Relaxed structures: Si0.59375Ge0.40625/Si0.3125Ge0.6875 on Si(001)

Each layer is strained to the substrate's lattice, and an alloy is one quasirandom cell.

A superlattice of the two layers (Ge52Si44), relaxed in r2SCAN:
96
Lattice="7.682 0 0 0 7.682 0 0 0 33.7623" pbc="T T T"
Ge 3.842 0.02 0.73
Ge 0.008 3.834 0.745
Si 3.833 3.819 0.704
Ge 0 0.007 0.76
Si 1.926 0.008 2.144
Si 1.956 3.831 2.111
Si 5.727 3.854 2.089
Si 5.757 7.667 2.143
Si 1.93 1.929 3.492
Ge 5.752 1.937 3.512
Si 5.768 5.743 3.476
Si 1.915 5.752 3.459
Si 0.012 5.724 4.825
Si 3.805 1.927 4.893
Si 0.035 1.954 4.868
Ge 3.83 5.755 4.876
Si 3.824 0.025 6.243
Si 0.04 3.852 6.239
Ge 0.015 7.669 6.213
Si 3.803 3.816 6.266
Ge 5.735 0.003 7.63
Ge 5.765 3.838 7.602
Si 1.918 3.841 7.656
Ge 1.946 7.681 7.686
Si 1.954 5.727 9.049
Ge 5.783 1.93 9.075
Si 1.902 1.954 9.054
Ge 5.724 5.751 9.07
Si 0.031 1.928 10.443
Ge 0.034 5.757 10.437
Ge 3.81 1.957 10.483
Si 3.806 5.725 10.476
Ge 0.02 0.029 11.859
Ge 0.01 3.816 11.873
Si 3.83 3.871 11.901
Ge 3.823 7.65 11.88
Si 5.75 3.864 13.249
Si 5.773 7.662 13.244
Si 1.91 0.003 13.296
Si 1.932 3.841 13.279
Si 1.921 1.926 14.643
Ge 5.76 1.917 14.634
Si 1.882 5.759 14.626
Si 5.802 5.767 14.616
Si 0.024 1.92 16.027
Si 3.817 1.917 16.005
Si 0.002 5.763 16.031
Ge 3.842 5.767 15.971
Si 0.027 0.007 17.394
Ge 3.812 0.022 17.417
Si 0.002 3.835 17.379
Ge 3.841 3.821 17.404
Si 1.891 0.008 18.808
Ge 5.791 0.011 18.807
Ge 1.886 3.834 18.818
Ge 5.797 3.83 18.818
Ge 1.907 5.793 20.222
Ge 1.926 1.889 20.26
Ge 5.754 1.916 20.288
Ge 5.773 5.766 20.25
Ge 0.005 1.889 21.733
Si 3.833 1.915 21.677
Ge 0.01 5.794 21.705
Ge 3.83 5.765 21.675
Ge 3.835 0.027 23.109
Ge 3.83 3.812 23.105
Ge 0.009 3.853 23.132
Si 0.006 7.67 23.138
Ge 5.787 7.657 24.54
Ge 1.894 0.002 24.566
Ge 1.92 3.839 24.593
Ge 5.759 3.866 24.567
Si 1.884 1.913 25.979
Ge 5.803 1.91 25.985
Si 1.936 5.768 25.975
Si 5.746 5.773 25.98
Ge 3.813 1.91 27.349
Si 3.837 5.775 27.327
Si 0.032 1.913 27.405
Ge 0.005 5.767 27.384
Ge 3.838 3.874 28.742
Si 0.029 0.024 28.795
Si 0.007 3.816 28.763
Ge 3.811 7.651 28.779
Si 1.904 0.001 30.192
Ge 5.779 0.005 30.185
Ge 1.902 3.841 30.182
Ge 5.783 3.836 30.173
Ge 1.953 1.897 31.625
Ge 5.727 1.925 31.646
Ge 1.909 5.786 31.606
Ge 5.772 5.758 31.626
Ge 0.002 1.916 33.051
Si 3.837 1.936 33.077
Ge 3.834 5.741 33.061
Ge 0.007 5.766 33.074
